Relaxed structures from a DFT study of W at the coincidence interface of Rh(111) with Ti-terminated TiN(111)

They can include metastable forms and reference structures, such as a clean host or a free molecule. Learned potentials proposed many of the starting structures, and made any amorphous part.

A periodic cell (N39Rh95Ti52W), relaxed in r2SCAN with the first 42 atoms held:
187
Lattice="10.7495 0 0 -5.3747 9.3093 0 5.3747 -3.1031 22.6404" pbc="T T T"
N -0.007 6.211 18.443
N 8.236 -2.382 18.465
N 11.131 -1.672 18.489
N 14.062 -0.972 18.465
N 6.213 -0.243 18.474
N 9.096 0.505 18.489
N 11.999 1.18 18.489
N 4.157 1.887 18.52
N 7.029 2.67 18.52
N 9.928 3.368 18.465
N 2.043 4.051 18.474
N 4.915 4.766 18.52
N 7.847 5.515 18.474
Ti 10.742 0.004 19.644
Ti 12.8 -2.107 19.669
Ti 4.987 -1.451 19.657
Ti 7.885 -0.723 19.669
Ti 2.906 0.68 19.663
Ti 5.868 1.402 19.665
Ti 8.7 2.19 19.663
Ti 11.541 2.843 19.669
Ti 3.639 3.527 19.665
Ti 6.594 4.395 19.665
Ti 9.505 5.058 19.657
Ti 1.61 5.716 19.657
Ti 4.495 6.453 19.663
Rh 3.951 -0.752 21.787
Rh 6.628 -0.761 21.791
Rh 9.431 -0.79 21.755
Rh 12.085 -0.733 21.755
Rh 8.003 1.464 21.804
Rh 10.709 1.537 21.755
Rh 2.626 1.647 21.804
Rh 9.418 3.81 21.787
Rh 1.387 3.95 21.791
Rh 8.087 6.134 21.791
Rh -0.007 6.211 21.763
Rh 5.473 6.212 21.804
Rh 2.733 6.264 21.787
Rh 5.28 1.582 21.918
Rh 6.732 3.795 21.918
Rh 4.089 3.946 21.918
Rh -0.026 1.538 1.423
Rh 8.066 1.533 1.408
Rh 2.665 1.556 1.409
Rh 5.39 1.553 1.409
Rh -1.39 3.872 1.436
Rh 1.302 3.857 1.433
Rh 4.019 3.864 1.405
Rh 6.705 3.898 1.405
Rh 2.71 6.176 1.448
Rh 5.385 6.223 1.411
Rh -2.693 6.254 1.439
Rh 1.383 8.513 1.438
Rh 4.051 8.519 1.423
Rh -4.033 8.561 1.425
Rh -1.332 8.574 1.444
Rh -0.003 6.211 1.476
Rh 1.342 0.784 3.618
Rh 4.035 0.79 3.615
Rh 6.719 0.775 3.613
Rh 9.399 0.77 3.617
Rh -0.019 3.096 3.618
Rh 2.672 3.107 3.588
Rh 5.373 3.101 3.608
Rh 8.055 3.104 3.59
Rh -1.355 5.431 3.624
Rh 1.342 5.419 3.625
Rh 4.039 5.417 3.618
Rh 6.716 5.43 3.615
Rh 2.698 7.747 3.624
Rh -2.684 7.775 3.624
Rh 0.006 7.753 3.605
Rh 5.382 7.758 3.617
Rh 2.687 -0.005 5.807
Rh 5.39 0.02 5.819
Rh 8.082 -0.001 5.803
Rh 10.751 0.002 5.82
Rh 1.344 2.314 5.802
Rh 4.046 2.31 5.824
Rh 6.705 2.322 5.833
Rh 9.399 2.33 5.804
Rh -0.008 4.645 5.8
Rh 2.685 4.631 5.797
Rh 5.365 4.656 5.805
Rh 8.046 4.656 5.796
Rh -1.342 6.99 5.791
Rh 1.349 6.98 5.791
Rh 4.028 6.974 5.815
Rh 6.711 6.986 5.811
Rh 0.003 6.206 7.94
Rh 6.753 -0.754 7.975
Rh 9.415 -0.794 8.014
Rh 12.108 -0.763 8.015
Rh 4.082 -0.747 7.985
Rh 2.727 1.537 8.01
Rh 10.737 1.549 8.014
W 5.401 1.558 7.999
Rh 8.043 1.567 8.008
Rh 1.336 3.834 7.973
Rh 4.038 3.832 7.999
Rh 6.685 3.875 7.999
Rh 9.362 3.895 7.979
Rh 2.686 6.161 7.984
Rh 5.362 6.183 8.013
Rh 8.04 6.233 7.976
Rh 1.293 5.364 10.135
Rh -1.357 5.513 10.136
Rh -0.101 3.096 10.247
Rh 0.098 7.728 10.159
Rh 9.41 0.735 10.303
Rh 1.318 0.789 10.308
Rh 4.114 0.756 10.254
Rh 6.801 0.75 10.259
Rh 2.645 3.04 10.28
Rh 5.377 3.108 10.282
Rh 8.031 3.178 10.279
Rh 3.989 5.363 10.274
Rh 6.705 5.501 10.276
Rh 2.749 7.667 10.258
Rh -2.633 7.841 10.257
Rh 5.413 7.775 10.3
Ti 4.863 -1.393 12.4
Ti 7.829 -0.678 12.404
Ti 10.738 0.003 12.417
Ti 2.842 0.737 12.402
Ti 5.739 1.465 12.399
Ti 8.684 2.115 12.392
Ti 0.86 2.868 12.397
Ti 3.742 3.605 12.414
Ti 6.61 4.266 12.413
Ti 9.509 4.928 12.394
Ti 1.714 5.794 12.397
Ti 4.566 6.473 12.393
Ti 7.405 7.133 12.401
N 0.44 4.554 13.539
N -1.675 6.65 13.542
N 1.2 7.432 13.544
N 9.483 -1.171 13.572
N 12.387 -0.492 13.572
N 4.52 0.254 13.585
N 7.417 0.981 13.589
N 10.352 1.682 13.571
N 2.495 2.394 13.597
N 5.366 3.11 13.615
N 8.26 3.802 13.589
N 3.312 5.27 13.588
N 6.179 5.952 13.597
Ti -0.012 6.212 14.746
Ti 11.142 -1.671 14.793
Ti 3.288 -0.958 14.778
Ti 6.185 -0.225 14.771
Ti 9.086 0.496 14.793
Ti 11.989 1.193 14.794
Ti 4.132 1.909 14.787
Ti 7.019 2.637 14.787
Ti 9.925 3.345 14.776
Ti 2.065 4.066 14.775
Ti 4.944 4.776 14.789
Ti 7.843 5.486 14.778
Ti 2.882 6.94 14.778
N 12.801 -2.152 16.026
N 4.95 -1.429 16.015
N 7.841 -0.7 16.025
N 10.741 0.005 16.031
N 2.89 0.712 16.035
N 5.782 1.44 16.046
N 8.68 2.162 16.035
N 11.578 2.869 16.027
N 3.713 3.582 16.046
N 6.603 4.301 16.046
N 9.504 5.017 16.015
N 1.643 5.738 16.015
N 4.528 6.451 16.036
Ti 6.601 -1.898 17.273
Ti 9.491 -1.181 17.268
Ti 12.394 -0.486 17.269
Ti 4.547 0.236 17.287
Ti 7.445 0.97 17.286
Ti 10.34 1.682 17.268
Ti 2.476 2.377 17.285
Ti 5.368 3.108 17.317
Ti 8.264 3.834 17.287
Ti 0.414 4.543 17.274
Ti 3.29 5.253 17.288
Ti 6.18 5.976 17.285
Ti 9.086 6.679 17.274

A periodic cell (N39Rh95Ti52W), relaxed in r2SCAN with the first 42 atoms held:
187
Lattice="10.7495 0 0 -5.3747 9.3093 0 5.3747 -3.1031 22.6404" pbc="T T T"
N -0.007 6.211 18.443
N 8.236 -2.382 18.465
N 11.131 -1.672 18.489
N 14.062 -0.972 18.465
N 6.213 -0.243 18.474
N 9.096 0.505 18.489
N 11.999 1.18 18.489
N 4.157 1.887 18.52
N 7.029 2.67 18.52
N 9.928 3.368 18.465
N 2.043 4.051 18.474
N 4.915 4.766 18.52
N 7.847 5.515 18.474
Ti 10.742 0.004 19.644
Ti 12.8 -2.107 19.669
Ti 4.987 -1.451 19.657
Ti 7.885 -0.723 19.669
Ti 2.906 0.68 19.663
Ti 5.868 1.402 19.665
Ti 8.7 2.19 19.663
Ti 11.541 2.843 19.669
Ti 3.639 3.527 19.665
Ti 6.594 4.395 19.665
Ti 9.505 5.058 19.657
Ti 1.61 5.716 19.657
Ti 4.495 6.453 19.663
Rh 3.951 -0.752 21.787
Rh 6.628 -0.761 21.791
Rh 9.431 -0.79 21.755
Rh 12.085 -0.733 21.755
Rh 8.003 1.464 21.804
Rh 10.709 1.537 21.755
Rh 2.626 1.647 21.804
Rh 9.418 3.81 21.787
Rh 1.387 3.95 21.791
Rh 8.087 6.134 21.791
Rh -0.007 6.211 21.763
Rh 5.473 6.212 21.804
Rh 2.733 6.264 21.787
Rh 5.28 1.582 21.918
Rh 6.732 3.795 21.918
Rh 4.089 3.946 21.918
Rh -0.028 1.543 1.42
Rh 8.064 1.536 1.41
Rh 2.663 1.562 1.413
Rh 5.389 1.555 1.404
Rh -1.389 3.879 1.44
Rh 1.3 3.863 1.437
Rh 4.015 3.868 1.403
Rh 6.704 3.901 1.4
Rh 2.707 6.18 1.447
Rh 5.382 6.228 1.41
Rh -2.691 6.259 1.432
Rh 1.38 8.516 1.439
Rh 4.048 8.523 1.424
Rh -4.035 8.566 1.421
Rh -1.331 8.577 1.444
Rh -0.003 6.214 1.482
Rh 1.337 0.79 3.613
Rh 4.03 0.799 3.615
Rh 6.714 0.783 3.615
Rh 9.4 0.778 3.618
Rh -0.032 3.108 3.596
Rh 2.681 3.106 3.614
Rh 5.381 3.117 3.58
Rh 8.042 3.107 3.612
Rh -1.36 5.44 3.624
Rh 1.342 5.423 3.629
Rh 4.038 5.423 3.618
Rh 6.714 5.441 3.611
Rh -2.69 7.771 3.598
Rh 0.002 7.773 3.629
Rh 2.699 7.753 3.622
Rh 5.381 7.765 3.617
Rh 2.685 0.023 5.823
Rh 5.39 0.012 5.798
Rh 8.073 0.017 5.811
Rh 10.741 0.003 5.811
Rh 1.348 2.312 5.822
Rh 4.013 2.317 5.83
Rh 6.712 2.344 5.801
Rh 9.403 2.339 5.803
Rh -0.013 4.65 5.79
Rh 2.679 4.648 5.798
Rh 5.362 4.655 5.803
Rh 8.043 4.672 5.805
Rh -1.357 7.004 5.79
Rh 1.347 6.984 5.798
Rh 4.033 6.982 5.814
Rh 6.708 7 5.802
Rh -0.004 6.217 7.94
Rh 6.752 -0.76 7.974
Rh 9.413 -0.783 8.013
Rh 4.058 -0.728 7.98
Rh 12.11 -0.735 8.016
W 2.701 1.551 8.017
Rh 5.378 1.569 7.994
Rh 8.053 1.579 8.01
Rh 10.746 1.559 8.012
Rh 1.334 3.837 7.976
Rh 4.011 3.844 7.995
Rh 6.687 3.897 7.995
Rh 9.369 3.907 7.979
Rh 2.683 6.166 7.982
Rh 5.359 6.197 8.012
Rh 8.035 6.248 7.972
Rh 1.278 5.381 10.144
Rh -1.362 5.527 10.137
Rh 0.085 7.744 10.147
Rh 4.112 0.769 10.249
Rh 2.74 7.678 10.247
Rh 9.406 0.743 10.304
Rh 1.307 0.798 10.284
Rh 6.788 0.767 10.274
Rh -0.101 3.11 10.261
Rh 2.629 3.072 10.257
Rh 5.369 3.11 10.308
Rh 8.03 3.184 10.259
Rh 3.981 5.375 10.27
Rh 6.699 5.509 10.266
Rh 5.404 7.784 10.306
Rh -2.635 7.854 10.268
Ti 4.869 -1.402 12.4
Ti 7.824 -0.671 12.395
Ti 10.733 -0.002 12.42
Ti 2.845 0.737 12.392
Ti 5.753 1.462 12.409
Ti 8.68 2.116 12.39
Ti 0.857 2.862 12.405
Ti 3.757 3.602 12.412
Ti 6.604 4.262 12.403
Ti 9.513 4.924 12.393
Ti 1.718 5.79 12.398
Ti 4.566 6.474 12.395
Ti 7.406 7.13 12.399
N 0.443 4.551 13.541
N -1.673 6.648 13.541
N 1.203 7.43 13.542
N 9.484 -1.17 13.57
N 12.387 -0.496 13.569
N 4.52 0.25 13.577
N 7.421 0.98 13.596
N 10.349 1.68 13.572
N 2.498 2.393 13.594
N 5.365 3.108 13.619
N 8.261 3.803 13.585
N 3.317 5.268 13.588
N 6.179 5.95 13.595
Ti -0.01 6.208 14.746
Ti 11.144 -1.673 14.793
Ti 3.289 -0.959 14.775
Ti 6.184 -0.226 14.773
Ti 9.086 0.496 14.792
Ti 11.993 1.19 14.791
Ti 4.13 1.905 14.787
Ti 7.022 2.64 14.788
Ti 9.925 3.343 14.776
Ti 2.069 4.064 14.773
Ti 4.945 4.776 14.79
Ti 7.843 5.484 14.774
Ti 2.882 6.941 14.776
N 12.802 -2.153 16.025
N 4.95 -1.431 16.014
N 7.842 -0.701 16.025
N 10.741 0.005 16.029
N 2.891 0.71 16.035
N 5.782 1.439 16.046
N 8.681 2.162 16.035
N 11.58 2.868 16.025
N 3.714 3.581 16.046
N 6.604 4.302 16.047
N 9.504 5.017 16.015
N 1.645 5.737 16.014
N 4.528 6.45 16.035
Ti 6.602 -1.899 17.273
Ti 9.491 -1.181 17.268
Ti 12.395 -0.487 17.268
Ti 4.547 0.236 17.288
Ti 7.445 0.969 17.285
Ti 10.34 1.682 17.268
Ti 2.476 2.378 17.284
Ti 5.367 3.107 17.316
Ti 8.264 3.834 17.286
Ti 0.414 4.542 17.274
Ti 3.29 5.254 17.288
Ti 6.181 5.975 17.285
Ti 9.086 6.679 17.273

A periodic cell (N39Rh95Ti52W), relaxed in r2SCAN with the first 42 atoms held:
187
Lattice="10.7495 0 0 -5.3747 9.3093 0 5.3747 -3.1031 22.6404" pbc="T T T"
N -0.007 6.211 18.443
N 8.236 -2.382 18.465
N 11.131 -1.672 18.489
N 14.062 -0.972 18.465
N 6.213 -0.243 18.474
N 9.096 0.505 18.489
N 11.999 1.18 18.489
N 4.157 1.887 18.52
N 7.029 2.67 18.52
N 9.928 3.368 18.465
N 2.043 4.051 18.474
N 4.915 4.766 18.52
N 7.847 5.515 18.474
Ti 10.742 0.004 19.644
Ti 12.8 -2.107 19.669
Ti 4.987 -1.451 19.657
Ti 7.885 -0.723 19.669
Ti 2.906 0.68 19.663
Ti 5.868 1.402 19.665
Ti 8.7 2.19 19.663
Ti 11.541 2.843 19.669
Ti 3.639 3.527 19.665
Ti 6.594 4.395 19.665
Ti 9.505 5.058 19.657
Ti 1.61 5.716 19.657
Ti 4.495 6.453 19.663
Rh 3.951 -0.752 21.787
Rh 6.628 -0.761 21.791
Rh 9.431 -0.79 21.755
Rh 12.085 -0.733 21.755
Rh 8.003 1.464 21.804
Rh 10.709 1.537 21.755
Rh 2.626 1.647 21.804
Rh 9.418 3.81 21.787
Rh 1.387 3.95 21.791
Rh 8.087 6.134 21.791
Rh -0.007 6.211 21.763
Rh 5.473 6.212 21.804
Rh 2.733 6.264 21.787
Rh 5.28 1.582 21.918
Rh 6.732 3.795 21.918
Rh 4.089 3.946 21.918
Rh 8.062 1.54 1.399
Rh -0.031 1.55 1.415
Rh 2.662 1.567 1.407
Rh 5.385 1.562 1.403
Rh -1.392 3.884 1.44
Rh 1.298 3.867 1.44
Rh 4.014 3.873 1.406
Rh 6.7 3.906 1.406
Rh 2.706 6.182 1.446
Rh 5.381 6.231 1.41
Rh -2.696 6.262 1.435
Rh 1.377 8.518 1.437
Rh 4.046 8.526 1.424
Rh -4.035 8.569 1.419
Rh -1.335 8.581 1.446
Rh -0.005 6.216 1.479
Rh 1.321 0.803 3.588
Rh 4.029 0.801 3.611
Rh 6.724 0.795 3.583
Rh 9.393 0.783 3.612
Rh -0.026 3.109 3.618
Rh 2.677 3.111 3.614
Rh 5.368 3.112 3.608
Rh 8.04 3.111 3.614
Rh -1.365 5.433 3.602
Rh 1.335 5.433 3.628
Rh 4.035 5.433 3.615
Rh 6.712 5.448 3.614
Rh -2.692 7.79 3.616
Rh 0 7.78 3.624
Rh 2.692 7.763 3.622
Rh 5.377 7.774 3.616
Rh 2.689 0.01 5.819
Rh 5.36 0.01 5.827
Rh 8.062 0.024 5.797
Rh 10.744 0.019 5.807
Rh 1.33 2.325 5.801
Rh 4.024 2.34 5.802
Rh 6.713 2.344 5.801
Rh 9.394 2.345 5.813
Rh 2.673 4.648 5.804
Rh -0.023 4.667 5.791
Rh 5.362 4.666 5.81
Rh 8.044 4.684 5.798
Rh -1.358 7.022 5.804
Rh 1.35 6.99 5.787
Rh 4.024 6.999 5.811
Rh 6.695 7.004 5.803
Rh -0.017 6.245 7.937
Rh 6.74 -0.754 7.962
Rh 9.408 -0.773 8.012
W 4.065 -0.736 7.977
Rh 12.11 -0.741 8.012
Rh 2.712 1.546 8.01
Rh 5.381 1.563 7.992
Rh 8.044 1.586 8.008
Rh 10.728 1.569 8.011
Rh 1.318 3.861 7.974
Rh 4.021 3.865 7.995
Rh 6.692 3.913 7.998
Rh 9.359 3.926 7.981
Rh 2.679 6.179 7.976
Rh 5.358 6.211 8.008
Rh 8.041 6.277 7.978
Rh 1.275 5.397 10.138
Rh 0.082 7.76 10.131
Rh -0.104 3.125 10.247
Rh -1.366 5.547 10.159
Rh 2.735 7.686 10.245
Rh -2.642 7.869 10.246
Rh 1.313 0.813 10.312
Rh 4.095 0.801 10.256
Rh 6.78 0.775 10.276
Rh 9.401 0.756 10.295
Rh 2.626 3.078 10.27
Rh 5.369 3.122 10.297
Rh 8.025 3.202 10.262
Rh 3.979 5.387 10.255
Rh 6.692 5.522 10.275
Rh 5.401 7.794 10.302
Ti 4.854 -1.394 12.403
Ti 7.826 -0.674 12.395
Ti 10.738 0 12.414
Ti 2.843 0.724 12.404
Ti 5.752 1.459 12.406
Ti 8.679 2.114 12.386
Ti 0.86 2.859 12.397
Ti 3.75 3.601 12.401
Ti 6.605 4.259 12.405
Ti 9.509 4.921 12.397
Ti 1.72 5.781 12.395
Ti 4.566 6.471 12.39
Ti 7.401 7.121 12.404
N 0.442 4.548 13.539
N -1.675 6.644 13.543
N 1.198 7.426 13.531
N 9.482 -1.174 13.568
N 12.384 -0.498 13.571
N 4.521 0.251 13.584
N 7.419 0.978 13.595
N 10.349 1.678 13.568
N 2.498 2.39 13.593
N 5.366 3.106 13.618
N 8.26 3.799 13.588
N 3.316 5.265 13.586
N 6.181 5.949 13.596
Ti -0.011 6.208 14.744
Ti 11.141 -1.673 14.791
Ti 3.287 -0.964 14.778
Ti 6.184 -0.231 14.771
Ti 9.087 0.495 14.79
Ti 11.99 1.189 14.793
Ti 4.132 1.905 14.787
Ti 7.022 2.636 14.789
Ti 9.926 3.34 14.775
Ti 2.069 4.061 14.773
Ti 4.945 4.776 14.786
Ti 7.842 5.482 14.777
Ti 2.879 6.939 14.773
N 12.8 -2.154 16.026
N 4.95 -1.433 16.015
N 7.842 -0.703 16.024
N 10.74 0.003 16.03
N 2.89 0.709 16.035
N 5.782 1.437 16.046
N 8.681 2.16 16.035
N 11.579 2.867 16.025
N 3.714 3.58 16.045
N 6.603 4.3 16.047
N 9.504 5.015 16.015
N 1.644 5.735 16.013
N 4.527 6.449 16.034
Ti 6.601 -1.899 17.273
Ti 9.49 -1.183 17.267
Ti 12.395 -0.487 17.268
Ti 4.547 0.236 17.287
Ti 7.444 0.968 17.284
Ti 10.339 1.681 17.267
Ti 2.476 2.377 17.285
Ti 5.368 3.108 17.316
Ti 8.264 3.834 17.287
Ti 0.415 4.542 17.273
Ti 3.29 5.253 17.287
Ti 6.18 5.975 17.285
Ti 9.086 6.678 17.274

A periodic cell (N39Rh95Ti52W), relaxed in r2SCAN with the first 42 atoms held:
187
Lattice="10.7495 0 0 -5.3747 9.3093 0 5.3747 -3.1031 22.6404" pbc="T T T"
N -0.007 6.211 18.443
N 8.236 -2.382 18.465
N 11.131 -1.672 18.489
N 14.062 -0.972 18.465
N 6.213 -0.243 18.474
N 9.096 0.505 18.489
N 11.999 1.18 18.489
N 4.157 1.887 18.52
N 7.029 2.67 18.52
N 9.928 3.368 18.465
N 2.043 4.051 18.474
N 4.915 4.766 18.52
N 7.847 5.515 18.474
Ti 10.742 0.004 19.644
Ti 12.8 -2.107 19.669
Ti 4.987 -1.451 19.657
Ti 7.885 -0.723 19.669
Ti 2.906 0.68 19.663
Ti 5.868 1.402 19.665
Ti 8.7 2.19 19.663
Ti 11.541 2.843 19.669
Ti 3.639 3.527 19.665
Ti 6.594 4.395 19.665
Ti 9.505 5.058 19.657
Ti 1.61 5.716 19.657
Ti 4.495 6.453 19.663
Rh 3.951 -0.752 21.787
Rh 6.628 -0.761 21.791
Rh 9.431 -0.79 21.755
Rh 12.085 -0.733 21.755
Rh 8.003 1.464 21.804
Rh 10.709 1.537 21.755
Rh 2.626 1.647 21.804
Rh 9.418 3.81 21.787
Rh 1.387 3.95 21.791
Rh 8.087 6.134 21.791
Rh -0.007 6.211 21.763
Rh 5.473 6.212 21.804
Rh 2.733 6.264 21.787
Rh 5.28 1.582 21.918
Rh 6.732 3.795 21.918
Rh 4.089 3.946 21.918
Rh -0.03 1.544 1.42
Rh 8.064 1.537 1.407
Rh 2.664 1.56 1.405
Rh 5.389 1.554 1.401
Rh -1.389 3.878 1.446
Rh 1.297 3.861 1.441
Rh 4.017 3.866 1.402
Rh 6.707 3.901 1.407
Rh 2.706 6.178 1.444
Rh 5.385 6.226 1.409
Rh -2.691 6.256 1.438
Rh 1.379 8.513 1.436
Rh 4.049 8.523 1.426
Rh -4.034 8.563 1.421
Rh -1.332 8.573 1.447
Rh -0.006 6.21 1.482
Rh 1.347 0.793 3.59
Rh 4.031 0.795 3.614
Rh 6.706 0.783 3.588
Rh 9.398 0.77 3.613
Rh -0.019 3.096 3.622
Rh 2.683 3.104 3.612
Rh 5.37 3.105 3.606
Rh 8.043 3.098 3.617
Rh -1.359 5.437 3.628
Rh 1.346 5.425 3.63
Rh 4.04 5.411 3.59
Rh 6.71 5.438 3.615
Rh 2.7 7.75 3.621
Rh -2.692 7.78 3.622
Rh 0.007 7.771 3.63
Rh 5.378 7.762 3.616
Rh 2.682 0.008 5.804
Rh 5.393 0.012 5.801
Rh 8.083 0.003 5.818
Rh 10.733 -0.002 5.83
Rh 1.336 2.31 5.803
Rh 4.031 2.323 5.812
Rh 6.716 2.332 5.802
Rh 9.399 2.336 5.805
Rh -0.007 4.647 5.798
Rh 2.688 4.642 5.797
Rh 5.359 4.661 5.804
Rh 8.04 4.665 5.806
Rh -1.351 7.001 5.799
Rh 1.347 6.979 5.793
Rh 4.028 7.002 5.832
Rh 6.709 6.993 5.802
Rh 0 6.207 7.938
Rh 4.068 -0.751 7.981
Rh 6.782 -0.773 7.982
W 9.414 -0.788 8.012
Rh 12.081 -0.762 8.016
Rh 2.7 1.545 8.008
Rh 10.717 1.536 8.017
Rh 5.4 1.562 7.998
Rh 8.063 1.555 8.013
Rh 1.327 3.844 7.973
Rh 4.027 3.86 7.997
Rh 6.695 3.892 7.998
Rh 9.364 3.897 7.979
Rh 2.691 6.176 7.982
Rh 5.35 6.214 8.013
Rh 8.035 6.239 7.973
Rh 1.278 5.369 10.146
Rh -1.363 5.514 10.134
Rh 0.081 7.729 10.145
Rh 2.728 7.664 10.243
Rh 9.404 0.749 10.279
Rh 1.306 0.792 10.316
Rh 4.111 0.762 10.264
Rh 6.79 0.754 10.286
Rh -0.107 3.106 10.254
Rh 2.63 3.051 10.263
Rh 5.374 3.105 10.29
Rh 8.029 3.177 10.27
Rh 3.983 5.37 10.279
Rh 6.704 5.504 10.277
Rh -2.637 7.845 10.255
Rh 5.42 7.774 10.291
Ti 4.87 -1.392 12.396
Ti 7.831 -0.66 12.408
Ti 10.741 0.002 12.422
Ti 2.85 0.732 12.391
Ti 5.747 1.462 12.407
Ti 8.678 2.126 12.401
Ti 0.861 2.864 12.399
Ti 3.749 3.602 12.402
Ti 6.601 4.264 12.406
Ti 9.511 4.928 12.394
Ti 1.712 5.787 12.405
Ti 4.559 6.47 12.4
Ti 7.41 7.128 12.404
N 0.442 4.552 13.541
N -1.672 6.651 13.541
N 1.204 7.433 13.54
N 9.484 -1.17 13.573
N 12.388 -0.496 13.571
N 4.522 0.253 13.586
N 7.42 0.983 13.598
N 10.351 1.681 13.569
N 2.497 2.392 13.594
N 5.365 3.108 13.617
N 8.26 3.804 13.587
N 3.314 5.267 13.588
N 6.179 5.95 13.596
Ti -0.01 6.213 14.745
Ti 11.142 -1.673 14.792
Ti 3.288 -0.959 14.777
Ti 6.186 -0.228 14.774
Ti 9.089 0.497 14.794
Ti 11.992 1.191 14.791
Ti 4.131 1.909 14.788
Ti 7.021 2.638 14.79
Ti 9.929 3.345 14.776
Ti 2.068 4.064 14.775
Ti 4.944 4.776 14.788
Ti 7.843 5.483 14.775
Ti 2.881 6.941 14.777
N 12.801 -2.153 16.025
N 4.95 -1.43 16.016
N 7.843 -0.701 16.026
N 10.742 0.005 16.031
N 2.891 0.711 16.035
N 5.782 1.44 16.047
N 8.681 2.162 16.035
N 11.58 2.868 16.026
N 3.714 3.582 16.047
N 6.603 4.302 16.047
N 9.504 5.017 16.015
N 1.644 5.737 16.015
N 4.528 6.451 16.036
Ti 6.601 -1.899 17.274
Ti 9.491 -1.181 17.267
Ti 12.395 -0.486 17.269
Ti 4.547 0.236 17.287
Ti 7.445 0.97 17.286
Ti 10.34 1.683 17.269
Ti 2.476 2.378 17.285
Ti 5.368 3.108 17.317
Ti 8.265 3.834 17.287
Ti 0.414 4.543 17.273
Ti 3.29 5.253 17.288
Ti 6.181 5.976 17.285
Ti 9.085 6.679 17.273
